Relaxed crystal structures

Ga35RuN36 (Cm), relaxed in r2SCAN:
{"group": "Cm", "cell": {"a": 16.62, "b": 9.554, "c": 10.359, "beta": 90.03}, "sites": [["Ga", "2a", 0, 0, 0], ["Ga", "2a", 0.0001, 0, 0.4992], ["Ga", "2a", 0.1111, 0, 0.2496], ["Ga", "2a", 0.111, 0, 0.7496], ["Ga", "2a", 0.3322, 0, 0.9997], ["Ga", "2a", 0.3331, 0, 0.4992], ["Ga", "2a", 0.4439, 0, 0.2496], ["Ga", "2a", 0.4439, 0, 0.7492], ["Ga", "2a", 0.6671, 0, 0.4982], ["Ga", "2a", 0.7783, 0, 0.7501], ["Ga", "2a", 0.7806, 0, 0.2505], ["Ga", "4b", 0.11, 0.3321, 0.2506], ["Ga", "4b", 0.1111, 0.3342, 0.7506], ["Ga", "4b", 0.1662, 0.1667, 0.9989], ["Ga", "4b", 0.1667, 0.1668, 0.5], ["Ga", "4b", 0.2775, 0.167, 0.2495], ["Ga", "4b", 0.2776, 0.1667, 0.7494], ["Ga", "4b", 0.3336, 0.3329, 0.5002], ["Ga", "4b", 0.3356, 0.3312, 0.9981], ["Ga", "4b", 0.4446, 0.3329, 0.2494], ["Ga", "4b", 0.4449, 0.3334, 0.7491], ["Ga", "4b", 0.4985, 0.1656, 0.9982], ["Ga", "4b", 0.4999, 0.1663, 0.5003], ["Ru", "2a", 0.6706, 0, 0.0103], ["N", "2a", 0.0001, 0, 0.3106], ["N", "2a", 0.0002, 0, 0.8112], ["N", "2a", 0.1111, 0, 0.0611], ["N", "2a", 0.111, 0, 0.561], ["N", "2a", 0.333, 0, 0.3106], ["N", "2a", 0.3331, 0, 0.8111], ["N", "2a", 0.4429, 0, 0.0609], ["N", "2a", 0.4439, 0, 0.5609], ["N", "2a", 0.6676, 0, 0.3067], ["N", "2a", 0.6678, 0, 0.8123], ["N", "2a", 0.7778, 0, 0.5606], ["N", "2a", 0.7888, 0, 0.0635], ["N", "4b", 0.1068, 0.3293, 0.0622], ["N", "4b", 0.1112, 0.3341, 0.5608], ["N", "4b", 0.1667, 0.1666, 0.3113], ["N", "4b", 0.1667, 0.1668, 0.8107], ["N", "4b", 0.2772, 0.1676, 0.0607], ["N", "4b", 0.2775, 0.1665, 0.561], ["N", "4b", 0.334, 0.3321, 0.3121], ["N", "4b", 0.334, 0.3327, 0.81], ["N", "4b", 0.4454, 0.3324, 0.0612], ["N", "4b", 0.4446, 0.3335, 0.5609], ["N", "4b", 0.4996, 0.1661, 0.3121], ["N", "4b", 0.4999, 0.1662, 0.81]]}

FeGa35N36 (P3m1), relaxed in r2SCAN:
{"group": "P3m1", "cell": {"a": 9.553, "c": 10.37}, "sites": [["Fe", "1a", 0, 0, 0], ["Ga", "1a", 0, 0, 0.4998], ["Ga", "1b", "1/3", "2/3", 0], ["Ga", "1b", "1/3", "2/3", 0.5002], ["Ga", "1c", "2/3", "1/3", 0.0001], ["Ga", "1c", "2/3", "1/3", 0.5001], ["Ga", "3d", 0.1113, 0.8887, 0.2503], ["Ga", "3d", 0.1112, 0.8888, 0.7497], ["Ga", "3d", 0.4444, 0.5556, 0.2501], ["Ga", "3d", 0.4445, 0.5555, 0.7503], ["Ga", "3d", 0.7778, 0.2222, 0.2501], ["Ga", "3d", 0.7778, 0.2222, 0.7501], ["Ga", "6e", 0.3335, 0.0001, 0.5001], ["Ga", "6e", 0.3336, 0.0001, 0.0002], ["N", "1a", 0, 0, 0.1898], ["N", "1a", 0, 0, 0.6884], ["N", "1b", "1/3", "2/3", 0.1885], ["N", "1b", "1/3", "2/3", 0.6886], ["N", "1c", "2/3", "1/3", 0.1885], ["N", "1c", "2/3", "1/3", 0.6885], ["N", "3d", 0.1112, 0.8888, 0.4387], ["N", "3d", 0.1122, 0.8878, 0.9379], ["N", "3d", 0.4444, 0.5556, 0.4385], ["N", "3d", 0.4445, 0.5555, 0.9386], ["N", "3d", 0.7778, 0.2222, 0.4385], ["N", "3d", 0.7778, 0.2222, 0.9385], ["N", "6e", 0, 0.3334, 0.1886], ["N", "6e", 0.3335, 0.0001, 0.6884]]}

MnGa35N36 (Cm), relaxed in r2SCAN:
{"group": "Cm", "cell": {"a": 16.52, "b": 9.576, "c": 10.367, "beta": 90.31}, "sites": [["Mn", "2a", 0, 0, 0], ["Ga", "2a", 0.0001, 0, 0.4999], ["Ga", "2a", 0.2207, 0, 0.2493], ["Ga", "2a", 0.2217, 0, 0.7493], ["Ga", "2a", 0.3315, 0, 0.9998], ["Ga", "2a", 0.3326, 0, 0.4997], ["Ga", "2a", 0.5546, 0, 0.2495], ["Ga", "2a", 0.5554, 0, 0.7491], ["Ga", "2a", 0.6663, 0, 0.4996], ["Ga", "2a", 0.666, 0, 1], ["Ga", "2a", 0.8871, 0, 0.2525], ["Ga", "2a", 0.8901, 0, 0.7518], ["Ga", "4b", 0.0538, 0.1673, 0.2488], ["Ga", "4b", 0.0562, 0.1682, 0.7489], ["Ga", "4b", 0.1653, 0.1674, 0.9988], ["Ga", "4b", 0.1662, 0.1671, 0.4991], ["Ga", "4b", 0.2213, 0.3333, 0.2497], ["Ga", "4b", 0.2226, 0.334, 0.7501], ["Ga", "4b", 0.333, 0.3332, 0.5009], ["Ga", "4b", 0.3331, 0.3336, 0.0013], ["Ga", "4b", 0.3876, 0.1664, 0.25], ["Ga", "4b", 0.3885, 0.1665, 0.75], ["Ga", "4b", 0.4985, 0.1642, 0.9989], ["Ga", "4b", 0.4993, 0.1663, 0.4996], ["N", "2a", 0.0038, 0, 0.8105], ["N", "2a", 0.2201, 0, 0.0609], ["N", "2a", 0.2214, 0, 0.5607], ["N", "2a", 0.3321, 0, 0.3114], ["N", "2a", 0.333, 0, 0.8114], ["N", "2a", 0.5548, 0, 0.0613], ["N", "2a", 0.5552, 0, 0.5609], ["N", "2a", 0.666, 0, 0.3112], ["N", "2a", 0.6667, 0, 0.8114], ["N", "2a", 0.8868, 0, 0.0666], ["N", "2a", 0.8891, 0, 0.5628], ["N", "2a", 0.9993, 0, 0.3112], ["N", "4b", 0.0538, 0.1719, 0.0595], ["N", "4b", 0.0552, 0.1674, 0.5606], ["N", "4b", 0.1654, 0.1668, 0.3103], ["N", "4b", 0.1673, 0.1674, 0.8107], ["N", "4b", 0.2214, 0.3332, 0.0613], ["N", "4b", 0.2218, 0.3334, 0.5616], ["N", "4b", 0.3324, 0.3326, 0.3129], ["N", "4b", 0.3341, 0.3339, 0.8124], ["N", "4b", 0.3875, 0.1657, 0.0616], ["N", "4b", 0.3883, 0.1663, 0.5617], ["N", "4b", 0.499, 0.1662, 0.3113], ["N", "4b", 0.4999, 0.1661, 0.8106]]}

Ga35CrN36 (Cm), relaxed in r2SCAN:
{"group": "Cm", "cell": {"a": 16.588, "b": 9.546, "c": 10.357, "beta": 90.04}, "sites": [["Ga", "2a", 0, 0, 0], ["Ga", "2a", 0.0001, 0, 0.5], ["Ga", "2a", 0.1111, 0, 0.2498], ["Ga", "2a", 0.111, 0, 0.7503], ["Ga", "2a", 0.3317, 0, 0.0004], ["Ga", "2a", 0.3334, 0, 0.5012], ["Ga", "2a", 0.4443, 0, 0.2496], ["Ga", "2a", 0.6669, 0, 0], ["Ga", "2a", 0.6671, 0, 0.4998], ["Ga", "2a", 0.7779, 0, 0.25], ["Ga", "2a", 0.7783, 0, 0.7502], ["Ga", "4b", 0.0004, 0.3333, 1], ["Ga", "4b", 0.0003, 0.3339, 0.501], ["Ga", "4b", 0.1111, 0.3335, 0.2503], ["Ga", "4b", 0.1116, 0.3342, 0.7494], ["Ga", "4b", 0.1665, 0.1669, 0.9999], ["Ga", "4b", 0.1666, 0.1666, 0.4998], ["Ga", "4b", 0.2763, 0.1674, 0.7498], ["Ga", "4b", 0.2777, 0.1668, 0.2506], ["Ga", "4b", 0.3334, 0.3331, 0.0001], ["Ga", "4b", 0.3335, 0.3333, 0.5001], ["Ga", "4b", 0.4445, 0.3331, 0.2502], ["Ga", "4b", 0.4446, 0.3328, 0.7498], ["Cr", "2a", 0.4422, 0, 0.7547], ["N", "2a", 0.0001, 0, 0.3114], ["N", "2a", 0.111, 0, 0.0613], ["N", "2a", 0.111, 0, 0.5616], ["N", "2a", 0.3279, 0, 0.8128], ["N", "2a", 0.3335, 0, 0.3121], ["N", "2a", 0.4437, 0, 0.06], ["N", "2a", 0.4445, 0, 0.5646], ["N", "2a", 0.667, 0, 0.3114], ["N", "2a", 0.6676, 0, 0.8115], ["N", "2a", 0.7779, 0, 0.0615], ["N", "2a", 0.778, 0, 0.5616], ["N", "2a", 0.9999, 0, 0.8114], ["N", "4b", 0.0001, 0.3337, 0.3118], ["N", "4b", 0.0018, 0.3337, 0.8107], ["N", "4b", 0.111, 0.3337, 0.0618], ["N", "4b", 0.1114, 0.3335, 0.561], ["N", "4b", 0.1659, 0.1673, 0.8116], ["N", "4b", 0.1667, 0.1666, 0.3114], ["N", "4b", 0.2773, 0.1673, 0.0623], ["N", "4b", 0.2775, 0.167, 0.5613], ["N", "4b", 0.3336, 0.3334, 0.3116], ["N", "4b", 0.3336, 0.3328, 0.8115], ["N", "4b", 0.4445, 0.3331, 0.0613], ["N", "4b", 0.4445, 0.3332, 0.5614]]}

NiGa35N36 (P3m1), relaxed in r2SCAN:
{"group": "P3m1", "cell": {"a": 9.547, "c": 10.365}, "sites": [["Ni", "1a", 0, 0, 0], ["Ga", "1a", 0, 0, 0.4998], ["Ga", "1b", "1/3", "2/3", 0.0006], ["Ga", "1b", "1/3", "2/3", 0.5007], ["Ga", "1c", "2/3", "1/3", 0.0007], ["Ga", "1c", "2/3", "1/3", 0.5007], ["Ga", "3d", 0.1111, 0.8889, 0.2496], ["Ga", "3d", 0.1108, 0.8892, 0.7507], ["Ga", "3d", 0.4444, 0.5556, 0.2506], ["Ga", "3d", 0.4445, 0.5555, 0.7507], ["Ga", "3d", 0.7778, 0.2222, 0.2507], ["Ga", "3d", 0.7778, 0.2222, 0.7506], ["Ga", "6e", 0.0001, 0.3333, 0.5005], ["Ga", "6e", 0.3332, 0.0006, 0.0009], ["N", "1a", 0, 0, 0.1883], ["N", "1a", 0, 0, 0.6881], ["N", "1b", "1/3", "2/3", 0.189], ["N", "1b", "1/3", "2/3", 0.6891], ["N", "1c", "2/3", "1/3", 0.1891], ["N", "1c", "2/3", "1/3", 0.689], ["N", "3d", 0.1111, 0.8889, 0.4384], ["N", "3d", 0.1111, 0.8889, 0.939], ["N", "3d", 0.4444, 0.5556, 0.4391], ["N", "3d", 0.4445, 0.5555, 0.9391], ["N", "3d", 0.7778, 0.2222, 0.4391], ["N", "3d", 0.7777, 0.2223, 0.9389], ["N", "6e", 0, 0.3332, 0.689], ["N", "6e", 0.3336, 0.0001, 0.189]]}

Ga35VN36 (P3m1), relaxed in r2SCAN:
{"group": "P3m1", "cell": {"a": 9.56, "c": 10.369}, "sites": [["Ga", "1a", 0, 0, 0.0002], ["Ga", "1a", 0, 0, 0.5004], ["Ga", "1b", "1/3", "2/3", 0.0003], ["Ga", "1b", "1/3", "2/3", 0.5003], ["Ga", "1c", "2/3", "1/3", 0], ["Ga", "3d", 0.111, 0.889, 0.2502], ["Ga", "3d", 0.1111, 0.8889, 0.7503], ["Ga", "3d", 0.4444, 0.5556, 0.2503], ["Ga", "3d", 0.4444, 0.5556, 0.7503], ["Ga", "3d", 0.7777, 0.2223, 0.2501], ["Ga", "3d", 0.7785, 0.2215, 0.751], ["Ga", "6e", 0.0002, 0.3334, 0.0005], ["Ga", "6e", 0.0008, 0.3332, 0.5], ["V", "1c", "2/3", "1/3", 0.5039], ["N", "1a", 0, 0, 0.312], ["N", "1a", 0, 0, 0.8117], ["N", "1b", "1/3", "2/3", 0.3119], ["N", "1b", "1/3", "2/3", 0.8118], ["N", "1c", "2/3", "1/3", 0.3109], ["N", "1c", "2/3", "1/3", 0.8106], ["N", "3d", 0.111, 0.889, 0.0619], ["N", "3d", 0.1111, 0.8889, 0.562], ["N", "3d", 0.4444, 0.5556, 0.0619], ["N", "3d", 0.4444, 0.5556, 0.5618], ["N", "3d", 0.7778, 0.2222, 0.0613], ["N", "3d", 0.7798, 0.2202, 0.5628], ["N", "6e", 0.0001, 0.3333, 0.3116], ["N", "6e", 0.0005, 0.3336, 0.8122]]}
